Relaxed structures from a DFT study of SiBrI adsorbed on Si-terminated TaSi2(10-12)

They can include metastable forms and reference structures, such as a clean host or a free molecule. Learned potentials proposed many of the starting structures, and made any amorphous part.

A slab (BrISi61Ta27), relaxed in rev-vdW-DF2 with the first 45 atoms held:
90
Lattice="14.3049 0 0 -4.6427 10.6756 0 0 0 25" pbc="T T F"
Si 10.787 1.638 6
Si 6.519 2.264 6.038
Si -0.298 5.197 6
Si 9.74 5.822 6.038
Si 2.923 8.755 6
Si -1.344 9.381 6.038
Si 13.721 0.529 6.488
Si 2.636 4.087 6.488
Si 5.857 7.646 6.488
Ta 8.317 0.564 6.88
Si 4.068 1.101 6.86
Ta 11.538 4.123 6.88
Si 7.289 4.66 6.86
Ta 0.454 7.681 6.88
Si 10.509 8.218 6.86
Ta 0.257 3.004 7.31
Ta 3.478 6.563 7.31
Ta 6.698 10.121 7.31
Ta 1.67 0.107 7.74
Ta 4.891 3.665 7.74
Ta 8.112 7.224 7.74
Si 9.069 3.049 7.759
Si -2.015 6.607 7.759
Si 1.205 10.166 7.759
Si 12.182 1.921 8.132
Si 1.098 5.48 8.132
Si 4.319 9.038 8.132
Si 6.761 2.045 8.581
Si 2.493 2.671 8.62
Si 9.981 5.604 8.581
Si 5.714 6.229 8.62
Si -1.103 9.162 8.581
Si 8.935 9.788 8.62
Si 9.695 0.936 9.069
Si -1.389 4.494 9.069
Si 1.831 8.053 9.069
Si 0.042 1.508 9.442
Si 3.263 5.067 9.442
Si 6.483 8.625 9.442
Ta 4.291 0.971 9.461
Ta 7.512 4.53 9.461
Ta 10.733 8.088 9.461
Ta 10.536 3.411 9.891
Ta -0.548 6.97 9.891
Ta 2.672 10.528 9.891
Ta 11.945 0.514 10.295
Si 5.051 3.441 10.31
Ta 0.864 4.075 10.305
Si 8.267 7 10.31
Ta 4.087 7.626 10.303
Si -2.831 10.558 10.306
Si 8.178 2.333 10.694
Si 11.396 5.891 10.7
Si 0.316 9.425 10.729
Si 2.702 2.456 11.218
Si 12.776 3.075 11.168
Si 1.691 6.646 11.174
Si 9.142 9.579 11.234
Si 4.92 10.194 11.167
Si 5.93 6.018 11.255
Si 5.653 1.355 11.731
Si 8.863 4.925 11.721
Si -2.209 8.502 11.723
Ta 0.281 1.407 12.014
Ta 3.513 4.971 12.019
Ta 6.737 8.524 12.022
Si 10.411 1.913 12.197
Si -0.651 5.44 12.195
Si 2.563 9.022 12.202
Ta 3.31 0.261 12.416
Ta 6.546 3.79 12.394
Ta 9.758 7.362 12.393
Ta 7.941 0.922 12.824
Ta 11.127 4.436 12.828
Si 12.222 0.246 12.939
Si 4.374 7.376 12.947
Ta 0.058 8.013 12.907
Si 1.152 3.769 12.96
Si 4.133 2.72 13.205
Si 7.357 6.228 13.258
Si -3.76 9.809 13.255
Si -2.248 6.767 13.498
Si 12.736 2.605 13.572
Si 8.874 3.3 13.615
Si 1.693 6.146 13.553
Si 4.911 9.757 13.568
Si 1.101 10.439 13.643
Si 3.734 0.181 14.9
I -0.589 8.373 15.818
Br 3.479 1.433 16.758

A slab (BrISi61Ta27), relaxed in rev-vdW-DF2 with the first 45 atoms held:
90
Lattice="14.3049 0 0 -4.6427 10.6756 0 0 0 25" pbc="T T F"
Si 10.787 1.638 6
Si 6.519 2.264 6.038
Si -0.298 5.197 6
Si 9.74 5.822 6.038
Si 2.923 8.755 6
Si -1.344 9.381 6.038
Si 13.721 0.529 6.488
Si 2.636 4.087 6.488
Si 5.857 7.646 6.488
Ta 8.317 0.564 6.88
Si 4.068 1.101 6.86
Ta 11.538 4.123 6.88
Si 7.289 4.66 6.86
Ta 0.454 7.681 6.88
Si 10.509 8.218 6.86
Ta 0.257 3.004 7.31
Ta 3.478 6.563 7.31
Ta 6.698 10.121 7.31
Ta 1.67 0.107 7.74
Ta 4.891 3.665 7.74
Ta 8.112 7.224 7.74
Si 9.069 3.049 7.759
Si -2.015 6.607 7.759
Si 1.205 10.166 7.759
Si 12.182 1.921 8.132
Si 1.098 5.48 8.132
Si 4.319 9.038 8.132
Si 6.761 2.045 8.581
Si 2.493 2.671 8.62
Si 9.981 5.604 8.581
Si 5.714 6.229 8.62
Si -1.103 9.162 8.581
Si 8.935 9.788 8.62
Si 9.695 0.936 9.069
Si -1.389 4.494 9.069
Si 1.831 8.053 9.069
Si 0.042 1.508 9.442
Si 3.263 5.067 9.442
Si 6.483 8.625 9.442
Ta 4.291 0.971 9.461
Ta 7.512 4.53 9.461
Ta 10.733 8.088 9.461
Ta 10.536 3.411 9.891
Ta -0.548 6.97 9.891
Ta 2.672 10.528 9.891
Ta 11.95 0.508 10.3
Si 5.029 3.433 10.291
Ta 0.858 4.071 10.29
Ta 4.076 7.618 10.308
Si -2.814 10.558 10.309
Si 8.274 7.017 10.358
Si 8.191 2.325 10.7
Si 11.417 5.865 10.684
Si 0.322 9.443 10.694
Si 12.772 3.062 11.143
Si 5.984 6.034 11.163
Si 1.699 6.618 11.157
Si 9.158 9.578 11.219
Si 4.915 10.178 11.172
Si 2.688 2.458 11.261
Si 5.639 1.343 11.711
Si -2.164 8.472 11.684
Si 8.863 4.954 11.751
Ta 0.278 1.397 12.03
Ta 3.524 4.952 12.035
Ta 6.706 8.511 12.033
Si 10.402 1.932 12.235
Si -0.693 5.476 12.196
Si 2.524 9.039 12.198
Ta 6.485 3.766 12.35
Ta 3.324 0.226 12.379
Ta 9.864 7.377 12.383
Ta 7.901 0.856 12.807
Ta 0.068 8.02 12.838
Si 12.163 0.286 12.945
Si 1.134 3.861 12.924
Ta 11.146 4.498 12.877
Si 4.361 7.378 12.963
Si 4.143 2.629 13.242
Si -3.663 9.789 13.196
Si 12.867 2.719 13.541
Si 8.73 3.197 13.532
Si 6.434 6.076 13.551
Si 1.781 6.277 13.573
Si -2.161 6.92 13.637
Si 4.896 9.745 13.605
Si 0.997 10.422 13.62
Si 8.106 7.677 14.148
I 9.906 4.293 15.546
Br 7.792 8.541 16.217

A slab (BrISi61Ta27), relaxed in rev-vdW-DF2 with the first 45 atoms held:
90
Lattice="14.3049 0 0 -4.6427 10.6756 0 0 0 25" pbc="T T F"
Si 10.787 1.638 6
Si 6.519 2.264 6.038
Si -0.298 5.197 6
Si 9.74 5.822 6.038
Si 2.923 8.755 6
Si -1.344 9.381 6.038
Si 13.721 0.529 6.488
Si 2.636 4.087 6.488
Si 5.857 7.646 6.488
Ta 8.317 0.564 6.88
Si 4.068 1.101 6.86
Ta 11.538 4.123 6.88
Si 7.289 4.66 6.86
Ta 0.454 7.681 6.88
Si 10.509 8.218 6.86
Ta 0.257 3.004 7.31
Ta 3.478 6.563 7.31
Ta 6.698 10.121 7.31
Ta 1.67 0.107 7.74
Ta 4.891 3.665 7.74
Ta 8.112 7.224 7.74
Si 9.069 3.049 7.759
Si -2.015 6.607 7.759
Si 1.205 10.166 7.759
Si 12.182 1.921 8.132
Si 1.098 5.48 8.132
Si 4.319 9.038 8.132
Si 6.761 2.045 8.581
Si 2.493 2.671 8.62
Si 9.981 5.604 8.581
Si 5.714 6.229 8.62
Si -1.103 9.162 8.581
Si 8.935 9.788 8.62
Si 9.695 0.936 9.069
Si -1.389 4.494 9.069
Si 1.831 8.053 9.069
Si 0.042 1.508 9.442
Si 3.263 5.067 9.442
Si 6.483 8.625 9.442
Ta 4.291 0.971 9.461
Ta 7.512 4.53 9.461
Ta 10.733 8.088 9.461
Ta 10.536 3.411 9.891
Ta -0.548 6.97 9.891
Ta 2.672 10.528 9.891
Ta 11.948 0.516 10.303
Si 5.053 3.452 10.313
Ta 0.873 4.067 10.296
Si 8.266 7.004 10.312
Ta 4.085 7.627 10.296
Si -2.818 10.563 10.323
Si 8.175 2.32 10.697
Si 11.399 5.883 10.695
Si 0.323 9.447 10.699
Si 12.771 3.085 11.171
Si 1.683 6.641 11.171
Si 9.14 9.569 11.239
Si 4.914 10.202 11.173
Si 2.715 2.446 11.311
Si 5.925 6.021 11.259
Si 8.872 4.925 11.715
Si -2.221 8.471 11.714
Si 5.601 1.374 11.791
Ta 0.273 1.417 12.018
Ta 3.497 4.993 12.013
Ta 6.73 8.531 12.025
Si 10.406 1.923 12.211
Si -0.693 5.48 12.197
Si 2.563 9.024 12.179
Ta 3.317 0.183 12.446
Ta 6.561 3.793 12.387
Ta 9.767 7.348 12.39
Ta 7.904 0.913 12.839
Ta 11.134 4.479 12.84
Ta 0.051 8.018 12.832
Si 12.216 0.277 12.949
Si 1.097 3.83 12.938
Si 4.356 7.383 12.94
Si 7.367 6.226 13.249
Si 4.176 2.851 13.322
Si -3.755 9.787 13.25
Si 12.776 2.66 13.58
Si 8.874 3.312 13.611
Si 1.667 6.188 13.584
Si -2.21 6.869 13.624
Si 4.9 9.764 13.577
Si 1.041 10.344 13.624
Si 3.264 1.215 14.825
Br 1.509 2.027 16.04
I 4.979 0.827 16.63

A slab (BrISi61Ta27), relaxed in rev-vdW-DF2 with the first 45 atoms held:
90
Lattice="14.3049 0 0 -4.6427 10.6756 0 0 0 25" pbc="T T F"
Si 10.787 1.638 6
Si 6.519 2.264 6.038
Si -0.298 5.197 6
Si 9.74 5.822 6.038
Si 2.923 8.755 6
Si -1.344 9.381 6.038
Si 13.721 0.529 6.488
Si 2.636 4.087 6.488
Si 5.857 7.646 6.488
Ta 8.317 0.564 6.88
Si 4.068 1.101 6.86
Ta 11.538 4.123 6.88
Si 7.289 4.66 6.86
Ta 0.454 7.681 6.88
Si 10.509 8.218 6.86
Ta 0.257 3.004 7.31
Ta 3.478 6.563 7.31
Ta 6.698 10.121 7.31
Ta 1.67 0.107 7.74
Ta 4.891 3.665 7.74
Ta 8.112 7.224 7.74
Si 9.069 3.049 7.759
Si -2.015 6.607 7.759
Si 1.205 10.166 7.759
Si 12.182 1.921 8.132
Si 1.098 5.48 8.132
Si 4.319 9.038 8.132
Si 6.761 2.045 8.581
Si 2.493 2.671 8.62
Si 9.981 5.604 8.581
Si 5.714 6.229 8.62
Si -1.103 9.162 8.581
Si 8.935 9.788 8.62
Si 9.695 0.936 9.069
Si -1.389 4.494 9.069
Si 1.831 8.053 9.069
Si 0.042 1.508 9.442
Si 3.263 5.067 9.442
Si 6.483 8.625 9.442
Ta 4.291 0.971 9.461
Ta 7.512 4.53 9.461
Ta 10.733 8.088 9.461
Ta 10.536 3.411 9.891
Ta -0.548 6.97 9.891
Ta 2.672 10.528 9.891
Ta 11.95 0.51 10.304
Si 5.033 3.439 10.307
Ta 0.862 4.074 10.295
Si 8.271 7.001 10.31
Ta 4.085 7.635 10.305
Si -2.817 10.559 10.31
Si 8.177 2.305 10.732
Si 11.4 5.892 10.691
Si 0.31 9.449 10.697
Si 2.7 2.462 11.239
Si 12.783 3.077 11.165
Si 5.922 6.015 11.221
Si 1.693 6.636 11.168
Si 4.909 10.21 11.183
Si 9.15 9.577 11.255
Si 5.654 1.378 11.722
Si 8.874 4.918 11.724
Si -2.22 8.484 11.719
Ta 0.294 1.408 12.021
Ta 3.503 4.966 12.016
Ta 6.73 8.532 12.021
Si 10.428 1.906 12.207
Si -0.669 5.474 12.197
Si 2.566 9.006 12.194
Ta 3.319 0.243 12.392
Ta 6.535 3.814 12.416
Ta 9.767 7.35 12.394
Ta 11.168 4.487 12.82
Ta 0.044 8.002 12.827
Si 12.238 0.263 12.95
Ta 7.913 0.902 12.923
Si 1.138 3.808 12.938
Si 4.371 7.334 12.959
Si 7.352 6.276 13.207
Si 4.12 2.689 13.255
Si -3.726 9.788 13.256
Si 0.971 10.331 13.513
Si 12.783 2.65 13.567
Si 8.984 3.34 13.627
Si 1.659 6.174 13.571
Si -2.208 6.862 13.612
Si 4.911 9.712 13.567
Si 6.963 3.591 14.894
Br 7.338 1.344 15.69
I 6.661 4.941 16.952

A slab (BrISi61Ta27), relaxed in rev-vdW-DF2 with the first 45 atoms held:
90
Lattice="14.3049 0 0 -4.6427 10.6756 0 0 0 25" pbc="T T F"
Si 10.787 1.638 6
Si 6.519 2.264 6.038
Si -0.298 5.197 6
Si 9.74 5.822 6.038
Si 2.923 8.755 6
Si -1.344 9.381 6.038
Si 13.721 0.529 6.488
Si 2.636 4.087 6.488
Si 5.857 7.646 6.488
Ta 8.317 0.564 6.88
Si 4.068 1.101 6.86
Ta 11.538 4.123 6.88
Si 7.289 4.66 6.86
Ta 0.454 7.681 6.88
Si 10.509 8.218 6.86
Ta 0.257 3.004 7.31
Ta 3.478 6.563 7.31
Ta 6.698 10.121 7.31
Ta 1.67 0.107 7.74
Ta 4.891 3.665 7.74
Ta 8.112 7.224 7.74
Si 9.069 3.049 7.759
Si -2.015 6.607 7.759
Si 1.205 10.166 7.759
Si 12.182 1.921 8.132
Si 1.098 5.48 8.132
Si 4.319 9.038 8.132
Si 6.761 2.045 8.581
Si 2.493 2.671 8.62
Si 9.981 5.604 8.581
Si 5.714 6.229 8.62
Si -1.103 9.162 8.581
Si 8.935 9.788 8.62
Si 9.695 0.936 9.069
Si -1.389 4.494 9.069
Si 1.831 8.053 9.069
Si 0.042 1.508 9.442
Si 3.263 5.067 9.442
Si 6.483 8.625 9.442
Ta 4.291 0.971 9.461
Ta 7.512 4.53 9.461
Ta 10.733 8.088 9.461
Ta 10.536 3.411 9.891
Ta -0.548 6.97 9.891
Ta 2.672 10.528 9.891
Ta 11.949 0.5 10.288
Si 5.058 3.443 10.325
Ta 0.858 4.075 10.299
Si 8.273 7.012 10.306
Ta 4.09 7.632 10.299
Si -2.819 10.555 10.307
Si 8.168 2.323 10.701
Si 11.404 5.878 10.685
Si 0.315 9.444 10.692
Si 2.671 2.427 11.189
Si 12.783 3.074 11.166
Si 1.687 6.644 11.171
Si 9.15 9.575 11.247
Si 4.905 10.19 11.165
Si 5.895 6.004 11.316
Si 5.639 1.361 11.736
Si 8.851 4.905 11.733
Si -2.198 8.478 11.706
Ta 0.281 1.398 12.026
Ta 3.48 4.958 12.013
Ta 6.729 8.546 12.011
Si 10.441 1.904 12.191
Si -0.682 5.473 12.199
Si 2.519 9.036 12.205
Ta 3.324 0.217 12.378
Ta 9.803 7.347 12.356
Ta 6.499 3.77 12.465
Ta 7.917 0.894 12.823
Ta 11.147 4.475 12.816
Ta 0.051 8.03 12.833
Si 12.226 0.249 12.934
Si 1.127 3.816 12.941
Si 4.294 7.382 12.943
Si 3.992 2.645 13.197
Si 7.504 6.388 13.245
Si -3.705 9.778 13.235
Si 12.764 2.64 13.565
Si 8.867 3.243 13.615
Si 1.651 6.183 13.577
Si -2.207 6.86 13.612
Si 4.91 9.759 13.577
Si 1.017 10.423 13.633
Si 8.175 5.031 15.006
I 5.779 4.058 15.444
Br 9.109 5.673 16.957
